Relaxed structures: R-3c NaNO3(10-14) on Fm-3m SrO(100)

2 cells of NaNO3(10-14) on 6 of SrO(100), with [1-210] along [001]; the film is strained by +2.3% and −2.0% in the plane and +0.6% along its normal. The learned potential PET-MAD placed the film on the substrate, for up to three pairs of terminations. DFT then relaxed up to 6 Å on each side of the interface, with the rest of the substrate held and the rest of the film rigid, and the same atoms of each slab alone.

The interface (28 N, 28 Na, 126 O and 42 Sr atoms), relaxed in r2SCAN+rVV10:
224
Lattice="3.6408 3.6408 0 -10.9224 10.9224 0 0 0 51.2" pbc="T T F"
Sr 0 0 6.858
Sr -3.641 3.641 6.858
Sr 0 3.641 6.858
O -1.821 5.457 6.929
O 1.819 5.457 6.929
Sr -7.282 7.282 6.858
Sr -3.641 7.282 6.858
O -5.462 9.098 6.929
O -1.821 9.098 6.929
Sr -7.282 10.922 6.858
O -9.103 12.738 6.929
O -5.462 12.738 6.929
O -0.001 0.001 9.409
Sr -1.82 1.822 9.408
Sr 1.821 1.822 9.408
O -3.642 3.642 9.409
O -0.001 3.642 9.409
Sr -5.461 5.463 9.408
Sr -1.82 5.463 9.408
O -7.283 7.283 9.409
O -3.642 7.283 9.409
Sr -9.102 9.104 9.408
Sr -5.461 9.104 9.408
O -7.283 10.924 9.409
Sr 0 0 11.989
O -1.82 1.82 11.989
O 1.82 1.82 11.989
Sr -3.641 3.641 11.989
Sr 0 3.641 11.989
O -5.461 5.461 11.989
O -1.82 5.461 11.989
Sr -7.282 7.282 11.989
Sr -3.641 7.282 11.989
O -9.102 9.102 11.989
O -5.461 9.102 11.989
Sr -7.282 10.922 11.989
O 0 0 14.564
Sr -1.82 1.82 14.564
Sr 1.82 1.82 14.564
O -3.641 3.641 14.564
O 0 3.641 14.564
Sr -5.461 5.461 14.564
Sr -1.82 5.461 14.564
O -7.282 7.282 14.564
O -3.641 7.282 14.564
Sr -9.102 9.102 14.564
Sr -5.461 9.102 14.564
O -7.282 10.922 14.564
Sr 0 0 17.138
O -1.82 1.82 17.138
O 1.82 1.82 17.138
Sr -3.641 3.641 17.138
Sr 0 3.641 17.138
O -5.461 5.461 17.138
O -1.82 5.461 17.138
Sr -7.282 7.282 17.138
Sr -3.641 7.282 17.138
O -9.102 9.102 17.138
O -5.461 9.102 17.138
Sr -7.282 10.922 17.138
Sr -1.818 1.819 19.734
O -3.631 3.64 19.716
O 3.61 3.645 19.747
Sr -5.449 5.463 19.727
Sr -1.817 5.469 19.691
O -7.261 7.262 19.735
O -3.64 7.298 19.738
Sr -5.463 9.105 19.695
O -7.283 10.917 19.695
Sr -9.107 12.728 19.702
Sr -5.465 12.742 19.706
O 0.001 3.642 19.758
O -1.83 5.505 22.091
O -5.482 9.113 22.138
O -9.134 12.696 22.125
Sr -3.631 3.656 22.222
Sr -7.279 7.284 22.222
O -5.449 12.718 22.178
Sr 0.009 3.635 22.304
Sr -3.631 7.304 22.311
Sr -7.281 10.915 22.265
Sr -7.287 14.522 22.262
O -1.837 1.855 22.41
O -5.41 5.466 22.371
O -3.889 8.868 24.646
O -1.364 4.492 24.716
O 2.109 3.318 24.839
Na -5.195 5.33 24.79
O -0.791 6.583 24.842
Na -2.066 2.233 24.89
N -1.681 5.678 24.89
O -7.945 10.414 24.861
O -2.872 6.007 25.093
O -5.662 7.72 25.145
O -6.611 12.089 25.218
N -4.927 8.726 25.313
O 0.307 2.218 25.386
N -7.616 11.421 25.537
N 1.086 3.184 25.559
Na -7.963 8.117 25.598
Na -10.352 10.79 25.825
O -5.276 9.623 26.128
O 0.83 4.058 26.41
O -8.341 11.777 26.489
O -2.341 8.91 27.54
O -2.336 3.559 27.639
O -7.771 8.971 27.753
O 3.249 3.394 27.922
N -6.016 6.241 28.325
O -5.121 7.118 28.284
N -3.318 3.598 28.398
O -0.536 6.324 28.384
Na -2.821 6.719 28.428
O 0.304 1.71 28.532
Na -0.142 4.024 28.459
N -8.739 9.016 28.547
Na -5.529 9.428 28.453
O -5.956 11.747 28.544
N -0.56 0.805 28.585
Na -8.301 12.168 28.645
O -3.472 4.574 29.183
O -3.317 9.994 29.151
O 2.06 4.588 29.297
O -8.847 9.981 29.334
O -0.875 3.911 30.667
O -2.617 7.486 30.714
O -6.336 9.372 30.667
O -8.078 12.947 30.714
O 0.937 1.234 31.438
O -4.525 6.695 31.438
Na -1.331 1.613 31.531
N 1.875 2.069 31.506
Na -4.058 4.342 31.529
N -0.894 4.793 31.544
Na -6.792 7.074 31.531
N -3.586 7.53 31.506
Na -9.519 9.803 31.529
N -6.355 10.254 31.544
O 0.041 5.633 31.605
O -5.421 11.094 31.605
O 1.851 2.954 32.382
O -1.859 4.828 32.353
O -3.61 8.416 32.382
O -7.32 10.289 32.353
O -1.284 7.961 33.627
O -6.745 13.422 33.627
O -1.206 2.434 33.673
O -6.667 7.895 33.673
O 0.528 5.284 34.397
O -4.934 10.745 34.397
N -2.175 2.477 34.465
Na 0.995 2.93 34.489
N -4.943 5.201 34.504
Na -1.739 5.663 34.491
N -7.636 7.939 34.465
Na -4.466 8.392 34.489
N -10.405 10.662 34.504
Na -7.201 11.124 34.491
O -4.009 6.042 34.565
O -9.47 11.503 34.565
O -2.199 3.363 35.342
O 3.194 3.416 35.313
O -7.66 8.825 35.342
O -2.268 8.878 35.313
O 0.128 2.908 36.587
O -1.614 6.484 36.633
O -5.333 8.37 36.587
O -7.076 11.945 36.633
Na -3.055 3.339 37.449
O -3.522 5.692 37.357
N -2.583 6.527 37.425
Na -8.516 8.8 37.449
O -8.983 11.154 37.357
N -8.045 11.988 37.425
Na -0.328 0.611 37.45
N 0.109 3.79 37.464
O 1.043 4.63 37.525
Na -5.789 6.072 37.45
N -5.352 9.251 37.464
O -4.418 10.091 37.525
O -0.856 3.825 38.272
O -2.608 7.413 38.301
O -6.317 9.287 38.272
O -8.069 12.874 38.301
O -0.106 1.26 39.706
O -5.567 6.721 39.706
O -0.066 6.741 39.709
O -5.527 12.202 39.709
N -1.084 1.384 40.475
N -3.839 4.089 40.46
O 1.668 4.15 40.506
Na -0.651 4.583 40.493
O -2.977 4.993 40.462
N -6.545 6.846 40.475
Na -3.402 7.296 40.506
N -9.3 9.55 40.46
O -3.794 9.611 40.506
Na -6.113 10.044 40.493
O -8.438 10.454 40.462
Na -8.864 12.757 40.506
O -1.166 2.387 41.217
O -6.627 7.849 41.217
O -1.194 7.811 41.212
O -6.655 13.272 41.212
O 1.409 1.667 42.765
O -0.484 5.232 42.752
O -4.052 7.128 42.765
O -5.945 10.693 42.752
Na -1.943 2.226 43.42
Na -4.689 4.937 43.415
Na -7.404 7.687 43.42
Na -10.15 10.398 43.415
N 1.237 2.652 43.53
O -2.377 4.534 43.545
N -1.468 5.401 43.517
N -4.225 8.113 43.53
O -7.838 9.995 43.545
N -6.929 10.862 43.517
O 2.108 3.556 43.569
O -3.353 9.017 43.569
O 0.224 2.725 44.237
O -1.536 6.405 44.236
O -5.237 8.187 44.237
O -6.997 11.867 44.236

The strained slab of R-3c NaNO3(10-14) alone (28 N, 28 Na and 84 O atoms), relaxed in r2SCAN+rVV10:
140
Lattice="3.6408 3.6408 0 -10.9224 10.9224 0 0 0 33.6" pbc="T T F"
O 1.82 3.14 7.074
O -1.889 4.9 7.079
O -3.642 8.602 7.079
O -7.35 10.367 7.083
O -0.069 2.307 7.745
O -5.527 7.767 7.743
N 0.804 3.212 7.779
N -1.959 5.912 7.79
O -1.05 6.783 7.766
N -4.657 8.674 7.784
N -7.419 11.38 7.793
O -6.506 12.246 7.763
Na -2.382 2.729 7.876
Na -5.113 5.457 7.879
Na -7.839 8.193 7.875
Na -10.576 10.919 7.878
O 0.628 4.198 8.543
O -4.827 9.663 8.545
O -2.946 6.088 8.554
O -8.409 11.546 8.555
O -2.241 3.518 10.08
O 3.184 3.471 10.075
O -2.277 8.932 10.075
O -7.699 8.983 10.079
N -0.534 0.835 10.82
O 0.357 1.713 10.781
N -3.242 3.598 10.832
Na -0.033 4.027 10.784
N -5.992 6.298 10.819
O -0.461 6.328 10.828
Na -2.784 6.741 10.802
O -5.102 7.177 10.782
N -8.7 9.058 10.831
Na -5.492 9.491 10.785
O -5.924 11.792 10.831
Na -8.246 12.202 10.802
O -3.376 4.591 11.584
O 2.13 4.599 11.597
O -8.839 10.05 11.583
O -3.328 10.061 11.596
O -0.843 3.924 12.979
O -2.585 7.5 13.026
O -6.304 9.386 12.979
O -8.046 12.961 13.026
O 0.969 1.247 13.749
O -4.492 6.708 13.749
Na -1.298 1.627 13.843
N 1.907 2.082 13.818
Na -4.025 4.355 13.841
Na -6.76 7.088 13.843
N -3.554 7.543 13.818
Na -9.486 9.816 13.841
N -0.861 4.806 13.856
O 0.073 5.646 13.917
N -6.322 10.267 13.856
O -5.388 11.107 13.917
O 1.883 2.968 14.694
O -1.826 4.841 14.665
O -3.578 8.429 14.694
O -7.287 10.303 14.665
O -1.251 7.974 15.939
O -6.713 13.435 15.939
O -1.173 2.447 15.985
O -6.635 7.908 15.985
O 0.56 5.297 16.709
O -4.901 10.758 16.709
N -2.142 2.491 16.777
Na 1.027 2.944 16.801
N -4.911 5.215 16.816
Na -1.707 5.676 16.802
N -7.603 7.952 16.777
Na -4.434 8.405 16.801
N -10.372 10.676 16.816
Na -7.168 11.137 16.802
O -3.977 6.055 16.877
O -9.438 11.516 16.877
O 3.226 3.43 17.625
O -2.235 8.891 17.625
O -2.167 3.377 17.653
O -7.628 8.838 17.653
O 0.16 2.922 18.899
O -1.582 6.497 18.945
O -5.301 8.383 18.899
O -7.043 11.958 18.945
O -3.49 5.706 19.669
N -2.551 6.54 19.737
O -8.951 11.167 19.669
N -8.012 12.002 19.737
Na -0.296 0.624 19.762
Na -3.023 3.353 19.76
N 0.141 3.803 19.776
O 1.075 4.643 19.837
Na -5.757 6.085 19.762
Na -8.484 8.814 19.76
N -5.32 9.264 19.776
O -4.386 10.105 19.837
O -0.824 3.839 20.584
O -2.575 7.426 20.613
O -6.285 9.3 20.584
O -8.037 12.887 20.613
O -0.074 1.274 22.018
O -5.535 6.735 22.018
O -0.034 6.754 22.021
O -5.495 12.216 22.021
N -1.052 1.398 22.787
N -3.807 4.102 22.772
O 1.7 4.163 22.818
Na -0.619 4.596 22.805
O -2.945 5.006 22.774
N -6.513 6.859 22.787
Na -3.37 7.309 22.818
N -9.268 9.563 22.772
O -3.761 9.624 22.818
Na -6.08 10.057 22.805
O -8.406 10.467 22.774
Na -8.831 12.77 22.818
O -1.134 2.401 23.529
O -1.162 7.824 23.524
O -6.595 7.862 23.529
O -6.623 13.285 23.524
O 1.441 1.681 25.077
O -0.451 5.245 25.064
O -4.02 7.142 25.077
O -5.913 10.707 25.064
Na -1.91 2.239 25.732
Na -4.656 4.95 25.727
Na -7.372 7.7 25.732
Na -10.117 10.411 25.727
N 1.269 2.665 25.842
N -1.436 5.414 25.829
N -4.192 8.126 25.842
N -6.897 10.876 25.829
O 2.141 3.569 25.88
O -2.345 4.548 25.857
O -3.321 9.03 25.88
O -7.806 10.009 25.857
O 0.256 2.739 26.548
O -1.503 6.419 26.548
O -5.205 8.2 26.548
O -6.964 11.88 26.548
